Relaxed surfaces of MgSc5Nb6O24 (P-1)

Miller indices refer to the conventional cell with roughly a = 14.9 Å, b = 7.6 Å, c = 9.1 Å, alpha = 95.1°, beta = 82.1°, gamma = 125.3°. A slab's termination, or an adsorbate's site, needn't be the most stable one. Unless it was free, the lattice is the bulk crystal's, which may come from another functional.

A (2-11) slab (4 Mg, 24 Nb, 96 O and 20 Sc atoms, net moment 4 μB), relaxed in r2SCAN:
144
Lattice="11.3602 0 0 5.016 12.9244 0 0 0 25.0531" pbc="T T F"
O 3.072 0.121 6.238
O 7.678 2.356 6.178
O 3.794 3.076 6.219
O 12.382 4.865 6.185
O 8.453 5.269 6.178
O 5.564 6.592 6.231
O 14.721 11.366 6.193
O 10.942 11.751 6.222
O 10.762 1.318 6.251
O 13.206 7.767 6.326
O 10.158 8.81 6.252
O 6.283 9.542 6.257
Mg 6.776 0.621 6.707
Sc 9.311 7.002 6.805
Sc 7.221 11.297 6.845
Sc 4.667 4.818 6.868
Sc 11.706 3.171 7.044
Sc 14.154 9.561 7.015
Nb 8.079 3.772 7.226
Nb 3.508 1.587 7.288
Nb 12.753 6.309 7.315
Nb 5.951 8.032 7.301
Nb 10.59 10.318 7.262
Nb 15.334 12.823 7.251
O 5.34 1.302 7.843
O 9.943 3.547 7.807
O 6.206 4.098 7.838
O 3.219 5.725 7.842
O 12.458 10.031 7.83
O 5.723 12.161 7.785
O 13.342 12.82 7.758
O 1.646 1.945 7.906
O 10.834 6.442 7.904
O 7.856 7.808 7.86
O 4.134 8.419 7.894
O 8.703 10.537 7.884
O 12.207 4.445 8.868
O 14.695 10.863 8.918
O 3.042 0.214 9.04
O 10.599 0.853 9.036
O 7.675 2.381 8.977
O 3.909 3.045 9.001
O 8.508 5.218 9.015
O 5.555 6.719 9.031
O 10.252 8.849 9.049
O 6.378 9.506 9.049
O 13.141 7.318 9.111
O 10.964 11.509 9.075
Nb 1.199 0.565 9.508
Nb 5.78 2.682 9.457
Nb 10.357 4.905 9.51
Nb 3.654 7.004 9.527
Nb 8.187 9.176 9.513
Nb 12.869 11.216 9.536
Sc 9.12 1.666 10.236
Sc 2.354 3.781 10.177
Sc 7.02 5.926 10.235
Sc 4.844 10.258 10.231
Sc 9.557 12.401 10.235
Mg 11.685 8.013 10.374
O 5.604 1.221 10.641
O 1.333 2.01 10.643
O 10.169 3.411 10.6
O 5.967 4.155 10.627
O 3.483 5.502 10.629
O 8.107 7.705 10.648
O 5.971 11.979 10.61
O 13.093 12.769 10.603
O 10.579 6.313 10.703
O 3.847 8.489 10.671
O 12.709 9.812 10.686
O 8.486 10.625 10.652
O 3.248 0.15 11.902
O 10.385 0.963 11.867
O 7.886 2.286 11.881
O 3.626 3.07 11.905
O 12.514 4.462 11.851
O 8.25 5.273 11.924
O 5.766 6.62 11.925
O 10.4 8.765 11.91
O 6.129 9.554 11.912
O 10.778 11.72 11.944
O 12.924 7.364 11.953
O 15.017 10.93 11.95
Mg 11.408 2.762 12.179
Sc 6.89 0.518 12.322
Sc 4.713 4.849 12.318
Sc 13.974 9.109 12.316
Sc 7.192 11.299 12.319
Sc 9.379 6.995 12.376
Nb 3.546 1.599 13.039
Nb 8.079 3.771 13.026
Nb 12.736 5.87 13.044
Nb 10.534 10.21 13.045
Nb 15.24 12.484 13.018
Nb 5.953 8.093 13.096
O 9.952 3.457 13.442
O 5.355 1.269 13.504
O 1.481 1.925 13.503
O 6.178 4.056 13.522
O 3.225 5.556 13.539
O 12.494 9.922 13.517
O 8.691 10.561 13.513
O 5.785 12.191 13.479
O 7.824 7.73 13.552
O 4.058 8.394 13.576
O 13.415 12.838 13.635
O 10.886 6.33 13.685
O 12.259 4.334 14.65
O 10.087 8.83 14.647
O 3.031 0.238 14.669
O 10.635 0.745 14.723
O 7.6 2.357 14.659
O 3.877 2.967 14.693
O 8.514 5.051 14.711
O 5.527 6.677 14.715
O 13.15 7.228 14.746
O 6.393 9.474 14.71
O 14.767 10.881 14.796
O 11.027 11.538 14.768
Nb 10.341 4.466 15.238
Nb 1.143 0.458 15.291
Nb 5.782 2.743 15.252
Nb 3.654 7.004 15.327
Nb 8.224 9.188 15.265
Nb 12.776 10.875 15.302
Sc 8.94 1.214 15.537
Sc 11.387 7.604 15.509
Sc 2.423 3.774 15.748
Sc 7.066 5.957 15.685
Sc 9.528 12.402 15.708
Mg 4.957 10.156 15.845
O 9.887 3.008 16.227
O 5.451 1.233 16.295
O 1.575 1.967 16.3
O 6.169 4.183 16.322
O 7.939 7.699 16.334
O 12.331 9.457 16.302
O 8.661 10.654 16.315
O 5.808 11.95 16.331
O 3.281 5.507 16.375
O 10.711 5.91 16.368
O 4.055 8.421 16.375
O 13.39 12.333 16.36

A (2-11) slab with H added as an adsorbate (1 H, 4 Mg, 24 Nb, 96 O and 20 Sc atoms, net moment 3 μB), relaxed in r2SCAN with the first 48 atoms held:
145
Lattice="11.3602 0 0 5.016 12.9244 0 0 0 25.0531" pbc="T T F"
O 3.072 0.121 6.238
O 7.678 2.356 6.178
O 3.794 3.076 6.219
O 12.382 4.865 6.185
O 8.453 5.269 6.178
O 5.564 6.592 6.231
O 14.721 11.366 6.193
O 10.942 11.751 6.222
O 10.762 1.318 6.251
O 13.206 7.767 6.326
O 10.158 8.81 6.252
O 6.283 9.542 6.257
Mg 6.776 0.621 6.707
Sc 9.311 7.002 6.805
Sc 7.221 11.297 6.845
Sc 4.667 4.818 6.868
Sc 11.706 3.171 7.044
Sc 14.154 9.561 7.015
Nb 8.079 3.772 7.226
Nb 3.508 1.587 7.288
Nb 12.753 6.309 7.315
Nb 5.951 8.032 7.301
Nb 10.59 10.318 7.262
Nb 15.334 12.823 7.251
O 5.34 1.302 7.843
O 9.943 3.547 7.807
O 6.206 4.098 7.838
O 3.219 5.725 7.842
O 12.458 10.031 7.83
O 5.723 12.161 7.785
O 13.342 12.82 7.758
O 1.646 1.945 7.906
O 10.834 6.442 7.904
O 7.856 7.808 7.86
O 4.134 8.419 7.894
O 8.703 10.537 7.884
O 12.207 4.445 8.868
O 14.695 10.863 8.918
O 3.042 0.214 9.04
O 10.599 0.853 9.036
O 7.675 2.381 8.977
O 3.909 3.045 9.001
O 8.508 5.218 9.015
O 5.555 6.719 9.031
O 10.252 8.849 9.049
O 6.378 9.506 9.049
O 13.141 7.318 9.111
O 10.964 11.509 9.075
Nb 1.199 0.565 9.513
Nb 5.777 2.68 9.455
Nb 10.359 4.909 9.506
Nb 3.655 7.009 9.534
Nb 8.187 9.176 9.513
Nb 12.871 11.219 9.535
Sc 9.12 1.682 10.232
Sc 2.354 3.783 10.175
Sc 7.017 5.915 10.233
Sc 4.846 10.255 10.232
Sc 9.552 12.39 10.234
Mg 11.694 8.025 10.372
O 5.6 1.215 10.636
O 1.327 2.01 10.648
O 10.168 3.421 10.612
O 5.962 4.147 10.63
O 3.486 5.504 10.633
O 8.106 7.698 10.639
O 5.972 11.984 10.618
O 13.099 12.78 10.586
O 10.585 6.327 10.676
O 3.844 8.491 10.677
O 12.716 9.827 10.703
O 8.477 10.624 10.655
O 12.523 4.463 11.844
O 3.25 0.144 11.909
O 10.365 0.987 11.881
O 7.894 2.283 11.901
O 3.622 3.071 11.901
O 8.26 5.251 11.923
O 5.784 6.607 11.916
O 10.421 8.766 11.925
O 6.142 9.557 11.899
O 10.781 11.713 11.932
O 12.919 7.383 11.957
O 15.04 10.924 11.953
Mg 11.393 2.782 12.192
Sc 6.879 0.512 12.303
Sc 4.72 4.848 12.33
Sc 7.205 11.29 12.344
Sc 9.375 6.991 12.351
Sc 13.965 9.115 12.354
Nb 3.547 1.602 13.035
Nb 8.11 3.766 13.046
Nb 12.718 5.876 13.03
Nb 15.217 12.485 12.992
Nb 5.966 8.089 13.075
Nb 10.592 10.209 13.055
O 5.358 1.296 13.495
O 1.461 1.923 13.508
O 9.951 3.451 13.515
O 6.193 4.046 13.533
O 3.225 5.577 13.533
O 7.852 7.751 13.538
O 8.725 10.548 13.513
O 5.773 12.238 13.472
O 13.365 12.664 13.549
O 10.849 6.22 13.578
O 4.085 8.371 13.553
O 12.517 9.972 13.584
O 3.017 0.241 14.665
O 7.622 2.346 14.699
O 3.865 2.983 14.678
O 12.281 4.408 14.671
O 8.519 5.123 14.715
O 5.542 6.667 14.696
O 13.149 7.294 14.731
O 10.149 8.839 14.684
O 6.425 9.487 14.675
O 10.994 11.636 14.747
O 10.568 0.74 14.789
O 14.893 11.046 14.947
Nb 5.772 2.742 15.249
Nb 10.391 4.722 15.228
Nb 8.25 9.178 15.245
Nb 1.132 0.468 15.276
Nb 3.662 6.992 15.284
Nb 12.786 11.207 15.309
H 15.135 11.863 15.427
Sc 9.063 1.554 15.741
Sc 7.051 5.959 15.706
Sc 11.579 7.937 15.683
Sc 9.488 12.414 15.737
Sc 2.421 3.775 15.753
Mg 5.009 10.068 15.855
O 5.364 1.269 16.307
O 1.546 1.971 16.298
O 9.974 3.289 16.326
O 6.168 4.172 16.331
O 10.79 6.168 16.328
O 7.904 7.717 16.334
O 8.665 10.64 16.317
O 5.809 11.947 16.316
O 3.275 5.511 16.354
O 4.067 8.385 16.366
O 12.41 9.761 16.356
O 13.25 12.673 16.354

A (2-11) slab with H added as an adsorbate (1 H, 4 Mg, 24 Nb, 96 O and 20 Sc atoms, net moment 3 μB), relaxed in r2SCAN with the first 48 atoms held:
145
Lattice="11.3602 0 0 5.016 12.9244 0 0 0 25.0531" pbc="T T F"
O 3.072 0.121 6.238
O 7.678 2.356 6.178
O 3.794 3.076 6.219
O 12.382 4.865 6.185
O 8.453 5.269 6.178
O 5.564 6.592 6.231
O 14.721 11.366 6.193
O 10.942 11.751 6.222
O 10.762 1.318 6.251
O 13.206 7.767 6.326
O 10.158 8.81 6.252
O 6.283 9.542 6.257
Mg 6.776 0.621 6.707
Sc 9.311 7.002 6.805
Sc 7.221 11.297 6.845
Sc 4.667 4.818 6.868
Sc 11.706 3.171 7.044
Sc 14.154 9.561 7.015
Nb 8.079 3.772 7.226
Nb 3.508 1.587 7.288
Nb 12.753 6.309 7.315
Nb 5.951 8.032 7.301
Nb 10.59 10.318 7.262
Nb 15.334 12.823 7.251
O 5.34 1.302 7.843
O 9.943 3.547 7.807
O 6.206 4.098 7.838
O 3.219 5.725 7.842
O 12.458 10.031 7.83
O 5.723 12.161 7.785
O 13.342 12.82 7.758
O 1.646 1.945 7.906
O 10.834 6.442 7.904
O 7.856 7.808 7.86
O 4.134 8.419 7.894
O 8.703 10.537 7.884
O 12.207 4.445 8.868
O 14.695 10.863 8.918
O 3.042 0.214 9.04
O 10.599 0.853 9.036
O 7.675 2.381 8.977
O 3.909 3.045 9.001
O 8.508 5.218 9.015
O 5.555 6.719 9.031
O 10.252 8.849 9.049
O 6.378 9.506 9.049
O 13.141 7.318 9.111
O 10.964 11.509 9.075
Nb 1.2 0.571 9.509
Nb 5.781 2.682 9.459
Nb 10.358 4.894 9.517
Nb 3.653 7.002 9.529
Nb 8.188 9.175 9.504
Nb 12.865 11.226 9.538
Sc 9.122 1.668 10.245
Sc 2.361 3.789 10.176
Sc 7.015 5.914 10.23
Sc 4.841 10.261 10.214
Sc 9.552 12.405 10.247
Mg 11.685 8.017 10.364
O 5.609 1.22 10.638
O 1.347 2.017 10.634
O 10.178 3.411 10.614
O 5.964 4.154 10.635
O 8.099 7.702 10.64
O 5.968 11.978 10.609
O 13.099 12.771 10.599
O 3.479 5.517 10.657
O 10.585 6.317 10.699
O 3.849 8.49 10.665
O 12.707 9.809 10.682
O 8.488 10.615 10.651
O 3.271 0.115 11.901
O 10.404 0.954 11.855
O 7.89 2.291 11.884
O 3.649 3.089 11.868
O 12.496 4.463 11.854
O 8.252 5.279 11.92
O 5.756 6.61 11.935
O 10.401 8.777 11.912
O 6.121 9.552 11.9
O 15.01 10.923 11.935
O 10.794 11.711 11.947
O 12.938 7.353 11.955
Mg 11.465 2.718 12.25
Sc 4.71 4.832 12.345
Sc 9.361 7.012 12.338
Sc 13.96 9.107 12.295
Sc 7.202 11.298 12.294
Sc 6.834 0.554 12.352
Nb 3.431 1.634 13.011
Nb 8.085 3.777 13.022
Nb 12.669 5.869 13.045
Nb 15.211 12.474 12.995
Nb 5.956 8.096 13.079
Nb 10.526 10.219 13.051
O 5.341 1.251 13.527
O 1.606 1.905 13.483
O 9.954 3.478 13.468
O 6.196 4.066 13.529
O 7.821 7.758 13.53
O 12.502 9.915 13.526
O 8.693 10.583 13.527
O 5.766 12.128 13.501
O 4.042 8.379 13.558
O 13.413 12.836 13.617
O 3.137 5.375 13.667
O 10.852 6.38 13.665
O 10.659 0.834 14.636
O 3.035 0.232 14.743
O 7.625 2.333 14.65
O 3.929 2.908 14.693
O 12.173 4.47 14.669
O 8.484 5.045 14.734
O 5.499 6.697 14.713
O 13.152 7.27 14.726
O 10.074 8.841 14.668
O 6.379 9.477 14.705
O 14.768 10.933 14.794
O 11.046 11.525 14.783
Nb 1.163 0.453 15.126
Nb 5.79 2.631 15.244
Nb 10.308 4.506 15.271
Nb 3.658 7.142 15.326
Nb 8.2 9.153 15.271
Nb 12.793 10.863 15.29
Sc 2.561 4.069 15.444
Sc 8.982 1.234 15.52
Sc 11.383 7.628 15.51
Sc 6.991 5.889 15.694
Sc 9.54 12.347 15.731
Mg 4.972 10.237 15.819
O 5.491 1.145 16.329
O 1.514 2.153 16.271
O 9.952 3.001 16.274
O 6.136 4.109 16.303
O 7.876 7.661 16.317
O 12.348 9.46 16.312
O 8.634 10.618 16.335
O 5.787 12.051 16.274
O 13.465 12.331 16.337
O 3.323 5.64 16.392
O 10.638 5.972 16.382
O 4.054 8.541 16.386
H 12.11 2.345 16.836

A (2-11) slab with H added as an adsorbate (1 H, 4 Mg, 24 Nb, 96 O and 20 Sc atoms, net moment 3 μB), relaxed in r2SCAN with the first 48 atoms held:
145
Lattice="11.3602 0 0 5.016 12.9244 0 0 0 25.0531" pbc="T T F"
O 3.072 0.121 6.238
O 7.678 2.356 6.178
O 3.794 3.076 6.219
O 12.382 4.865 6.185
O 8.453 5.269 6.178
O 5.564 6.592 6.231
O 14.721 11.366 6.193
O 10.942 11.751 6.222
O 10.762 1.318 6.251
O 13.206 7.767 6.326
O 10.158 8.81 6.252
O 6.283 9.542 6.257
Mg 6.776 0.621 6.707
Sc 9.311 7.002 6.805
Sc 7.221 11.297 6.845
Sc 4.667 4.818 6.868
Sc 11.706 3.171 7.044
Sc 14.154 9.561 7.015
Nb 8.079 3.772 7.226
Nb 3.508 1.587 7.288
Nb 12.753 6.309 7.315
Nb 5.951 8.032 7.301
Nb 10.59 10.318 7.262
Nb 15.334 12.823 7.251
O 5.34 1.302 7.843
O 9.943 3.547 7.807
O 6.206 4.098 7.838
O 3.219 5.725 7.842
O 12.458 10.031 7.83
O 5.723 12.161 7.785
O 13.342 12.82 7.758
O 1.646 1.945 7.906
O 10.834 6.442 7.904
O 7.856 7.808 7.86
O 4.134 8.419 7.894
O 8.703 10.537 7.884
O 12.207 4.445 8.868
O 14.695 10.863 8.918
O 3.042 0.214 9.04
O 10.599 0.853 9.036
O 7.675 2.381 8.977
O 3.909 3.045 9.001
O 8.508 5.218 9.015
O 5.555 6.719 9.031
O 10.252 8.849 9.049
O 6.378 9.506 9.049
O 13.141 7.318 9.111
O 10.964 11.509 9.075
Nb 1.2 0.563 9.504
Nb 5.78 2.685 9.458
Nb 10.356 4.905 9.505
Nb 3.655 7.006 9.527
Nb 8.188 9.18 9.517
Nb 12.868 11.214 9.539
Sc 9.107 1.651 10.233
Sc 2.361 3.788 10.181
Sc 7.025 5.931 10.237
Sc 4.844 10.259 10.231
Sc 9.559 12.406 10.24
Mg 11.685 8.01 10.374
O 5.608 1.226 10.643
O 1.335 2.019 10.622
O 10.162 3.403 10.587
O 5.97 4.159 10.625
O 3.484 5.507 10.632
O 8.114 7.706 10.65
O 5.971 11.979 10.611
O 13.081 12.767 10.608
O 10.584 6.306 10.706
O 3.849 8.489 10.673
O 12.705 9.808 10.687
O 8.487 10.628 10.654
O 3.24 0.165 11.9
O 10.383 0.945 11.856
O 7.894 2.287 11.889
O 3.627 3.083 11.91
O 12.518 4.453 11.884
O 8.259 5.271 11.929
O 5.776 6.625 11.927
O 10.403 8.761 11.914
O 6.136 9.557 11.912
O 15.008 10.925 11.941
O 10.778 11.727 11.948
O 12.924 7.362 11.958
Mg 11.388 2.729 12.103
Sc 6.881 0.529 12.343
Sc 4.727 4.85 12.32
Sc 13.978 9.111 12.317
Sc 7.187 11.311 12.328
Sc 9.392 6.987 12.384
Nb 3.508 1.612 13.043
Nb 8.104 3.769 13.036
Nb 10.538 10.212 13.043
Nb 15.248 12.471 13.019
Nb 12.761 5.875 13.057
Nb 5.965 8.097 13.096
O 9.986 3.463 13.439
O 5.327 1.296 13.506
O 1.477 2.025 13.498
O 6.194 4.067 13.525
O 3.253 5.59 13.534
O 12.496 9.924 13.518
O 8.697 10.572 13.518
O 5.763 12.15 13.495
O 7.835 7.734 13.552
O 4.068 8.405 13.578
O 13.415 12.84 13.64
O 10.905 6.309 13.706
H 1.316 2.891 13.958
O 10.094 8.832 14.645
O 3.007 0.255 14.653
O 10.642 0.766 14.714
O 7.604 2.359 14.653
O 3.866 3.001 14.733
O 12.324 4.314 14.721
O 8.535 5.052 14.714
O 5.542 6.691 14.723
O 6.405 9.476 14.714
O 13.161 7.23 14.76
O 14.765 10.889 14.799
O 11.031 11.549 14.76
Nb 5.777 2.752 15.246
Nb 10.368 4.479 15.247
Nb 1.134 0.465 15.304
Nb 3.671 7.021 15.332
Nb 8.233 9.193 15.267
Nb 12.777 10.885 15.301
Sc 8.944 1.219 15.531
Sc 11.397 7.612 15.517
Sc 7.081 5.958 15.682
Sc 9.522 12.415 15.682
Mg 4.967 10.177 15.839
Sc 2.471 3.781 15.89
O 9.899 3.019 16.224
O 5.447 1.236 16.286
O 1.583 1.952 16.335
O 6.177 4.186 16.322
O 7.952 7.701 16.335
O 12.333 9.466 16.302
O 8.669 10.666 16.309
O 5.805 11.963 16.349
O 3.313 5.541 16.416
O 10.725 5.917 16.383
O 4.069 8.446 16.367
O 13.394 12.34 16.361

A (2-11) slab with H added as an adsorbate (1 H, 4 Mg, 24 Nb, 96 O and 20 Sc atoms, net moment 3 μB), relaxed in r2SCAN with the first 48 atoms held:
145
Lattice="11.3602 0 0 5.016 12.9244 0 0 0 25.0531" pbc="T T F"
O 3.072 0.121 6.238
O 7.678 2.356 6.178
O 3.794 3.076 6.219
O 12.382 4.865 6.185
O 8.453 5.269 6.178
O 5.564 6.592 6.231
O 14.721 11.366 6.193
O 10.942 11.751 6.222
O 10.762 1.318 6.251
O 13.206 7.767 6.326
O 10.158 8.81 6.252
O 6.283 9.542 6.257
Mg 6.776 0.621 6.707
Sc 9.311 7.002 6.805
Sc 7.221 11.297 6.845
Sc 4.667 4.818 6.868
Sc 11.706 3.171 7.044
Sc 14.154 9.561 7.015
Nb 8.079 3.772 7.226
Nb 3.508 1.587 7.288
Nb 12.753 6.309 7.315
Nb 5.951 8.032 7.301
Nb 10.59 10.318 7.262
Nb 15.334 12.823 7.251
O 5.34 1.302 7.843
O 9.943 3.547 7.807
O 6.206 4.098 7.838
O 3.219 5.725 7.842
O 12.458 10.031 7.83
O 5.723 12.161 7.785
O 13.342 12.82 7.758
O 1.646 1.945 7.906
O 10.834 6.442 7.904
O 7.856 7.808 7.86
O 4.134 8.419 7.894
O 8.703 10.537 7.884
O 12.207 4.445 8.868
O 14.695 10.863 8.918
O 3.042 0.214 9.04
O 10.599 0.853 9.036
O 7.675 2.381 8.977
O 3.909 3.045 9.001
O 8.508 5.218 9.015
O 5.555 6.719 9.031
O 10.252 8.849 9.049
O 6.378 9.506 9.049
O 13.141 7.318 9.111
O 10.964 11.509 9.075
Nb 1.201 0.57 9.506
Nb 5.783 2.684 9.463
Nb 10.355 4.897 9.515
Nb 3.654 7.003 9.525
Nb 8.188 9.183 9.513
Nb 12.866 11.222 9.541
Sc 9.121 1.653 10.248
Sc 2.359 3.789 10.17
Sc 7.018 5.925 10.228
Sc 4.843 10.262 10.215
Sc 9.558 12.41 10.243
Mg 11.684 8.006 10.367
O 1.347 2.02 10.632
O 10.172 3.407 10.608
O 5.959 4.164 10.621
O 3.48 5.512 10.647
O 8.487 10.63 10.641
O 5.966 11.979 10.601
O 13.09 12.765 10.612
O 5.599 1.234 10.666
O 10.58 6.31 10.704
O 8.096 7.715 10.663
O 3.853 8.491 10.66
O 12.699 9.805 10.681
O 3.252 0.141 11.887
O 10.4 0.964 11.884
O 7.883 2.283 11.864
O 3.653 3.075 11.893
O 12.512 4.467 11.86
O 8.259 5.28 11.889
O 5.757 6.62 11.929
O 10.402 8.762 11.907
O 6.136 9.55 11.899
O 14.995 10.929 11.93
O 10.805 11.719 11.936
O 12.942 7.355 11.95
Mg 11.457 2.733 12.194
Sc 4.694 4.848 12.332
Sc 13.971 9.102 12.287
Sc 7.163 11.318 12.316
Sc 6.856 0.545 12.374
Sc 9.35 7.001 12.36
Nb 3.47 1.61 13.024
Nb 8.128 3.77 12.989
Nb 10.558 10.211 13.025
Nb 15.245 12.458 13.013
Nb 12.694 5.876 13.055
Nb 5.957 8.095 13.085
O 9.982 3.461 13.441
O 1.569 1.935 13.496
O 6.198 4.059 13.464
O 4.061 8.398 13.548
O 12.516 9.906 13.518
O 8.705 10.572 13.463
O 5.735 12.152 13.469
O 5.287 1.106 13.625
O 3.163 5.444 13.647
O 7.797 7.648 13.638
O 13.422 12.903 13.65
O 10.867 6.411 13.668
O 7.628 2.411 14.603
O 8.526 5.075 14.65
O 3.011 0.288 14.698
O 3.978 3.01 14.679
O 12.194 4.488 14.682
O 5.506 6.745 14.724
O 13.153 7.284 14.736
O 10.094 8.913 14.672
O 6.425 9.552 14.662
O 10.667 0.774 14.769
O 14.753 10.975 14.803
O 11.086 11.527 14.76
Nb 1.195 0.818 15.144
Nb 5.852 2.908 15.246
Nb 10.311 4.503 15.263
Nb 3.659 7.14 15.337
Nb 8.257 9.377 15.261
Nb 12.801 10.837 15.296
Sc 8.916 1.238 15.502
Sc 2.534 4.032 15.539
Sc 11.366 7.625 15.497
Sc 9.716 12.691 15.536
Sc 7.189 6.194 15.571
Mg 4.976 10.274 15.739
O 1.609 2.199 16.234
O 9.857 3.022 16.224
O 6.26 4.37 16.246
O 8.624 10.909 16.238
O 5.621 1.376 16.331
O 12.347 9.439 16.315
O 5.987 12.022 16.295
O 3.311 5.651 16.41
O 10.584 5.986 16.371
O 7.971 7.903 16.362
O 4.063 8.575 16.351
O 13.434 12.326 16.361
H 6.878 11.704 16.546

A (2-11) slab with H added as an adsorbate (1 H, 4 Mg, 24 Nb, 96 O and 20 Sc atoms, net moment 3 μB), relaxed in r2SCAN with the first 48 atoms held:
145
Lattice="11.3602 0 0 5.016 12.9244 0 0 0 25.0531" pbc="T T F"
O 3.072 0.121 6.238
O 7.678 2.356 6.178
O 3.794 3.076 6.219
O 12.382 4.865 6.185
O 8.453 5.269 6.178
O 5.564 6.592 6.231
O 14.721 11.366 6.193
O 10.942 11.751 6.222
O 10.762 1.318 6.251
O 13.206 7.767 6.326
O 10.158 8.81 6.252
O 6.283 9.542 6.257
Mg 6.776 0.621 6.707
Sc 9.311 7.002 6.805
Sc 7.221 11.297 6.845
Sc 4.667 4.818 6.868
Sc 11.706 3.171 7.044
Sc 14.154 9.561 7.015
Nb 8.079 3.772 7.226
Nb 3.508 1.587 7.288
Nb 12.753 6.309 7.315
Nb 5.951 8.032 7.301
Nb 10.59 10.318 7.262
Nb 15.334 12.823 7.251
O 5.34 1.302 7.843
O 9.943 3.547 7.807
O 6.206 4.098 7.838
O 3.219 5.725 7.842
O 12.458 10.031 7.83
O 5.723 12.161 7.785
O 13.342 12.82 7.758
O 1.646 1.945 7.906
O 10.834 6.442 7.904
O 7.856 7.808 7.86
O 4.134 8.419 7.894
O 8.703 10.537 7.884
O 12.207 4.445 8.868
O 14.695 10.863 8.918
O 3.042 0.214 9.04
O 10.599 0.853 9.036
O 7.675 2.381 8.977
O 3.909 3.045 9.001
O 8.508 5.218 9.015
O 5.555 6.719 9.031
O 10.252 8.849 9.049
O 6.378 9.506 9.049
O 13.141 7.318 9.111
O 10.964 11.509 9.075
Nb 1.198 0.564 9.515
Nb 5.781 2.683 9.451
Nb 10.359 4.905 9.511
Nb 3.652 7.008 9.531
Nb 8.185 9.177 9.506
Nb 12.872 11.223 9.535
Sc 2.351 3.771 10.182
Sc 7.013 5.912 10.229
Sc 4.84 10.255 10.228
Sc 9.553 12.392 10.223
Sc 9.131 1.681 10.252
Mg 11.696 8.041 10.374
O 5.591 1.221 10.629
O 5.96 4.15 10.633
O 3.474 5.505 10.638
O 8.103 7.694 10.63
O 5.979 11.98 10.611
O 13.088 12.796 10.561
O 1.323 2.004 10.659
O 10.169 3.431 10.651
O 10.589 6.337 10.657
O 3.841 8.485 10.675
O 12.719 9.834 10.711
O 8.485 10.619 10.652
O 3.255 0.148 11.9
O 10.366 0.961 11.909
O 7.884 2.308 11.901
O 3.621 3.083 11.906
O 12.509 4.448 11.861
O 8.277 5.248 11.934
O 5.797 6.604 11.92
O 10.417 8.787 11.931
O 6.147 9.551 11.892
O 15.049 10.912 11.921
O 10.777 11.717 11.908
O 12.916 7.387 11.956
Mg 11.364 2.762 12.245
Sc 6.862 0.522 12.281
Sc 4.71 4.859 12.318
Sc 9.362 7.021 12.315
Sc 7.218 11.283 12.324
Sc 13.969 9.126 12.356
Nb 3.544 1.602 13.028
Nb 12.722 5.876 13.021
Nb 15.241 12.436 13.027
Nb 8.06 3.778 13.064
Nb 5.973 8.097 13.074
Nb 10.568 10.241 13.066
O 5.363 1.328 13.484
O 1.485 1.92 13.5
O 6.184 4.074 13.544
O 3.209 5.55 13.546
O 10.807 6.183 13.516
O 7.866 7.794 13.52
O 4.086 8.349 13.526
O 5.806 12.165 13.482
O 13.353 12.666 13.462
O 12.492 9.926 13.609
O 8.726 10.596 13.55
O 9.869 3.285 13.707
O 3.051 0.251 14.659
O 10.639 0.724 14.734
O 7.583 2.385 14.691
O 3.869 2.962 14.71
O 12.259 4.53 14.7
O 8.515 5.195 14.716
O 5.538 6.674 14.703
O 13.147 7.327 14.71
O 10.142 8.852 14.688
O 6.403 9.469 14.69
O 11.063 11.664 14.679
O 14.797 11.025 14.775
Nb 12.974 11.255 15.162
Nb 1.16 0.437 15.252
Nb 5.754 2.691 15.269
Nb 10.413 4.992 15.259
Nb 3.659 7.038 15.276
Nb 8.225 9.131 15.261
Sc 9.342 1.97 15.441
Sc 2.417 3.838 15.719
Sc 6.999 5.918 15.735
Sc 11.685 8.173 15.682
Sc 9.517 12.314 15.663
Mg 4.932 10.197 15.756
O 8.188 0.074 16.229
O 1.517 2.018 16.209
O 5.464 1.158 16.299
O 10.821 6.426 16.33
O 7.868 7.673 16.34
O 4.036 8.459 16.322
O 8.684 10.584 16.328
O 5.865 11.945 16.318
O 10.07 3.559 16.398
O 6.133 4.125 16.355
O 3.276 5.555 16.355
O 12.53 9.938 16.354
H 7.321 0.427 16.506
